Relaxed structures: Im-3m Nb(100) on Pbam Ca2SnO4(101)

6 cells of Nb(100) on 1 of Ca2SnO4(101), with [001] along [10-1]; the film is strained by +0.4% and −2.1% in the plane and +1.2% along its normal. The learned potential PET-MAD placed the film on the substrate, for up to three pairs of terminations. DFT then relaxed up to 6 Å on each side of the interface, with the rest of the substrate held and the rest of the film rigid, and the same atoms of each slab alone.

The interface (26 Ca, 42 Nb, 52 O and 13 Sn atoms), relaxed in r2SCAN+rVV10:
133
Lattice="6.612 0 0 0 9.6804 0 0 0 43.2" pbc="T T F"
O 5.605 3.101 6.943
O 1.818 4.417 6.941
Ca 2.651 6.386 7.164
Ca 3.397 2.906 7.395
Sn 6.514 4.737 7.496
O 0.427 6.706 7.603
O 4.245 0.355 8.105
O 4.538 5.499 8.095
O 1.658 1.763 8.384
Ca 5.302 7.932 8.505
Ca 6 1.692 8.743
Sn 2.438 0.045 8.956
O 2.933 7.764 9.009
O 0.106 4.415 9.533
O 0.433 9.137 9.532
O 4.084 3.009 9.7
Ca 1.092 6.633 9.966
Sn 4.742 4.872 10.134
Ca 1.826 3.113 10.328
O 5.438 6.75 10.539
O 2.827 5.352 10.93
O 2.655 0.42 10.958
O 0.004 1.847 11.136
Ca 3.619 7.895 11.389
Sn 0.641 9.668 11.588
Ca 4.364 1.798 11.727
O 1.336 7.797 11.97
O 5.097 4.365 12.204
O 5.326 9.205 12.334
O 2.471 2.97 12.591
Ca 6.111 6.599 12.78
Sn 3.155 4.84 12.979
Ca 0.199 3.082 13.178
O 3.838 6.711 13.368
O 0.983 0.475 13.624
O 1.212 5.316 13.755
O 4.97 1.871 14.011
Ca 1.997 7.922 14.201
Sn 5.653 0 14.4
Ca 2.697 1.759 14.599
O 6.336 7.81 14.788
O 3.482 4.365 15.045
O 3.711 9.205 15.175
O 0.856 2.97 15.432
Ca 4.495 6.599 15.621
Sn 1.54 4.84 15.82
Ca 5.196 3.082 16.019
O 2.223 6.711 16.209
O 5.98 0.475 16.465
O 6.209 5.316 16.596
O 3.355 1.871 16.852
Ca 0.382 7.922 17.041
Sn 4.038 0 17.241
Ca 1.082 1.759 17.439
O 4.721 7.81 17.629
O 1.867 4.365 17.886
O 2.096 9.205 18.016
O 5.853 2.97 18.273
Ca 2.88 6.599 18.462
Sn 6.536 4.84 18.661
Ca 3.58 3.082 18.86
O 0.608 6.711 19.049
O 4.365 0.475 19.306
O 4.603 5.32 19.378
O 1.734 1.884 19.703
Ca 5.354 7.925 19.885
Sn 2.435 0.022 20.052
Ca 6.078 1.816 20.299
O 3.08 7.845 20.493
O 0.202 4.353 20.71
O 0.452 9.23 20.849
O 4.237 2.901 21.122
Ca 1.242 6.55 21.261
Sn 4.828 4.855 21.452
Ca 2.027 3.144 21.705
O 5.54 6.758 21.904
O 2.913 5.288 21.959
O 2.756 0.461 22.108
O 0.171 1.85 22.643
Ca 3.656 7.939 22.773
Sn 0.824 9.666 22.831
Ca 4.445 1.629 23.201
O 5.358 4.301 23.356
O 1.516 7.883 23.395
O 5.623 9.16 23.859
Ca 6.277 6.855 24.037
O 2.692 2.809 24.172
Ca 0.488 3.371 24.412
O 3.34 0.115 24.982
Sn 4.031 4.365 25.001
O 0.754 5.423 25.262
Nb 5.194 9.439 25.97
Nb 2.845 1.885 26.108
Nb 2.217 8.759 26.281
Nb 2.215 5.878 26.529
Nb 5.434 2.392 26.804
Nb 5.871 5.589 26.812
Nb 0.732 0.845 28.033
Nb 4.029 7.415 28.078
Nb 0.745 4.043 28.237
Nb 3.959 4.111 28.234
Nb 0.67 7.414 28.213
Nb 3.979 0.791 28.356
Nb 2.356 2.521 29.843
Nb 2.4 5.75 29.826
Nb 2.327 8.954 29.824
Nb 5.692 2.527 29.919
Nb 5.666 5.761 29.869
Nb 5.677 8.985 29.856
Nb 0.722 0.918 31.501
Nb 4.028 0.918 31.501
Nb 0.722 4.145 31.501
Nb 4.028 4.145 31.501
Nb 0.722 7.371 31.501
Nb 4.028 7.371 31.501
Nb 2.375 2.531 33.178
Nb 5.681 2.531 33.178
Nb 2.375 5.758 33.178
Nb 5.681 5.758 33.178
Nb 2.375 8.985 33.178
Nb 5.681 8.985 33.178
Nb 0.721 0.915 34.848
Nb 4.027 0.915 34.848
Nb 0.721 4.142 34.848
Nb 4.027 4.142 34.848
Nb 0.721 7.369 34.848
Nb 4.027 7.369 34.848
Nb 2.372 2.526 36.341
Nb 5.678 2.526 36.341
Nb 2.372 5.753 36.341
Nb 5.678 5.753 36.341
Nb 2.372 8.979 36.341
Nb 5.678 8.979 36.341

The slab of Pbam Ca2SnO4(101) alone (26 Ca, 52 O and 13 Sn atoms), relaxed in r2SCAN+rVV10:
91
Lattice="6.612 0 0 0 9.6804 0 0 0 32" pbc="T T F"
O 5.605 3.101 7.121
O 1.818 4.417 7.119
Ca 2.651 6.386 7.343
Ca 3.397 2.906 7.573
Sn 6.514 4.737 7.674
O 0.427 6.706 7.781
O 4.245 0.355 8.284
O 4.538 5.499 8.273
O 1.658 1.763 8.563
Ca 5.302 7.932 8.683
Ca 6 1.692 8.921
Sn 2.438 0.045 9.134
O 2.933 7.764 9.188
O 0.106 4.415 9.711
O 0.433 9.137 9.71
O 4.084 3.009 9.878
Ca 1.092 6.633 10.145
Sn 4.742 4.872 10.312
Ca 1.826 3.113 10.506
O 5.438 6.75 10.717
O 2.655 0.42 11.136
O 2.827 5.352 11.108
O 0.004 1.847 11.314
Ca 3.619 7.895 11.568
Sn 0.641 9.668 11.766
Ca 4.364 1.798 11.905
O 1.336 7.797 12.148
O 5.097 4.365 12.382
O 5.326 9.205 12.512
O 2.471 2.97 12.769
Ca 6.111 6.599 12.959
Sn 3.155 4.84 13.158
Ca 0.199 3.082 13.357
O 3.838 6.711 13.546
O 0.983 0.475 13.803
O 1.212 5.316 13.933
O 4.97 1.871 14.19
Ca 1.997 7.922 14.379
Sn 5.653 0 14.578
Ca 2.697 1.759 14.777
O 6.336 7.81 14.966
O 3.482 4.365 15.223
O 3.711 9.205 15.353
O 0.856 2.97 15.61
Ca 4.495 6.599 15.8
Sn 1.54 4.84 15.998
Ca 5.196 3.082 16.197
O 2.223 6.711 16.387
O 5.98 0.475 16.643
O 6.209 5.316 16.774
O 3.355 1.871 17.03
Ca 0.382 7.922 17.22
Sn 4.038 0 17.419
Ca 1.082 1.759 17.618
O 4.721 7.81 17.807
O 1.867 4.365 18.064
O 2.096 9.205 18.194
O 5.853 2.97 18.451
Ca 2.88 6.599 18.64
Sn 6.536 4.84 18.839
Ca 3.58 3.082 19.038
O 0.608 6.711 19.228
O 4.365 0.475 19.484
O 4.61 5.312 19.619
O 1.743 1.883 19.853
Ca 5.333 7.878 20.088
Sn 2.44 0.011 20.228
Ca 6.07 1.785 20.43
O 3.08 7.831 20.683
O 0.258 4.328 20.896
O 0.426 9.256 20.868
O 4.253 2.929 21.281
Ca 1.257 6.571 21.492
Sn 4.955 4.805 21.684
Ca 1.986 3.042 21.856
O 5.612 6.669 22.122
O 2.644 0.545 22.285
O 2.98 5.273 22.294
O 0.149 1.912 22.817
Sn 0.65 9.636 22.861
Ca 3.697 7.976 23.065
Ca 4.386 1.745 23.311
O 1.424 7.922 23.436
O 5.152 4.179 23.726
O 5.451 9.317 23.694
O 2.652 2.983 24.211
Sn 3.183 4.945 24.321
Ca 6.293 6.776 24.407
Ca 0.429 3.3 24.648
O 1.265 5.268 24.865
O 4.089 6.577 24.88

The strained slab of Im-3m Nb(100) alone (42 Nb atoms), relaxed in r2SCAN+rVV10:
42
Lattice="6.612 0 0 0 9.6804 0 0 0 23.04" pbc="T T F"
Nb 2.398 2.54 6.698
Nb 5.704 2.54 6.698
Nb 2.398 5.766 6.698
Nb 5.704 5.766 6.698
Nb 2.398 8.993 6.698
Nb 5.704 8.993 6.698
Nb 0.745 0.928 8.176
Nb 4.051 0.928 8.176
Nb 0.745 4.155 8.176
Nb 4.051 4.155 8.176
Nb 0.745 7.382 8.176
Nb 4.051 7.382 8.176
Nb 2.399 2.543 9.835
Nb 5.705 2.543 9.835
Nb 2.399 5.77 9.835
Nb 5.705 5.77 9.835
Nb 2.399 8.997 9.835
Nb 5.705 8.997 9.835
Nb 0.747 0.931 11.517
Nb 4.053 0.931 11.517
Nb 0.747 4.158 11.517
Nb 4.053 4.158 11.517
Nb 0.747 7.384 11.517
Nb 4.053 7.384 11.517
Nb 2.4 2.545 13.194
Nb 5.706 2.545 13.194
Nb 2.4 5.771 13.194
Nb 5.706 5.771 13.194
Nb 2.4 8.998 13.194
Nb 5.706 8.998 13.194
Nb 0.746 0.928 14.864
Nb 4.051 0.928 14.864
Nb 0.746 4.155 14.864
Nb 4.051 4.155 14.864
Nb 0.746 7.382 14.864
Nb 4.051 7.382 14.864
Nb 2.397 2.539 16.357
Nb 5.702 2.539 16.357
Nb 2.397 5.766 16.357
Nb 5.702 5.766 16.357
Nb 2.397 8.992 16.357
Nb 5.702 8.992 16.357
